Relaxed point defects in ZnMoN2 (P63mc)

Each is one defect in a periodic cell, named by the atoms that it adds and removes. Nearby atoms may have rearranged, and its site needn't be the most stable one. Unless it was free, the lattice is the bulk crystal's, which may come from another functional.

One interstitial Mg atom (MgMo18N36Zn18), relaxed in r2SCAN with the lattice free:
73
Lattice="4.3914 7.595 -0.0454 4.3914 -7.5949 0.0455 0 0.0684 -11.5124" pbc="T T T"
N 4.393 -4.282 -10.204
N 2.926 -1.702 -10.192
N 5.859 -1.702 -10.192
N 1.481 0.8 -10.231
N 4.393 0.816 -10.23
N 7.305 0.8 -10.231
N 2.96 3.355 -10.219
N 5.826 3.355 -10.219
N 4.393 5.897 -10.227
Mo 4.393 -5.93 -8.872
Mo 2.937 -3.403 -8.883
Mo 5.849 -3.403 -8.883
Mo 1.469 -0.861 -8.858
Mo 4.393 -0.859 -8.868
Mo 7.317 -0.861 -8.858
Mo 2.934 1.661 -8.892
Mo 5.852 1.661 -8.892
Mo 4.393 4.206 -8.889
N 4.393 -4.239 -7.683
N 2.937 -1.703 -7.661
N 5.848 -1.703 -7.661
N 1.469 0.837 -7.676
N 4.393 0.828 -7.667
N 7.317 0.837 -7.676
N 2.921 3.355 -7.695
N 5.864 3.355 -7.695
N 4.393 5.903 -7.689
Zn 4.393 -4.217 -5.815
Zn 2.928 -1.69 -5.777
Zn 5.858 -1.69 -5.777
Zn 1.472 0.841 -5.794
Zn 4.393 0.84 -5.779
Zn 7.314 0.841 -5.794
Zn 2.932 3.378 -5.813
Zn 5.854 3.378 -5.813
Zn 4.393 5.901 -5.806
N 4.393 -5.904 -4.478
N 2.922 -3.366 -4.483
N 5.864 -3.366 -4.483
N 1.469 -0.835 -4.461
N 4.393 -0.838 -4.459
N 7.317 -0.835 -4.461
N 2.934 1.684 -4.482
N 5.852 1.684 -4.482
N 4.393 4.217 -4.506
Mo 4.393 -4.202 -3.218
Mo 1.472 0.862 -3.15
Mo 7.314 0.862 -3.15
Mo 2.934 3.376 -3.169
Mo 5.852 3.376 -3.169
Mo 4.393 5.919 -3.17
Mo 2.93 -1.67 -3.129
Mo 5.856 -1.67 -3.129
Mo 4.393 0.85 -3.13
N 4.393 4.226 -1.968
N 4.393 -5.85 -1.907
N 2.923 -3.361 -1.907
N 5.863 -3.361 -1.907
N 1.451 -0.811 -1.904
N 4.393 -0.837 -1.906
N 7.335 -0.811 -1.904
N 2.926 1.706 -1.922
N 5.86 1.707 -1.922
Zn 4.393 -4.229 -0.701
Zn 4.393 4.199 -0.057
Mg 4.393 -6.563 -0.049
Zn 2.443 -3.248 -0.011
Zn 6.343 -3.248 -0.011
Zn 1.557 -0.972 -0.001
Zn 7.229 -0.972 -0.001
Zn 4.393 -0.944 -0.005
Zn 2.952 1.605 -0.02
Zn 5.834 1.605 -0.02
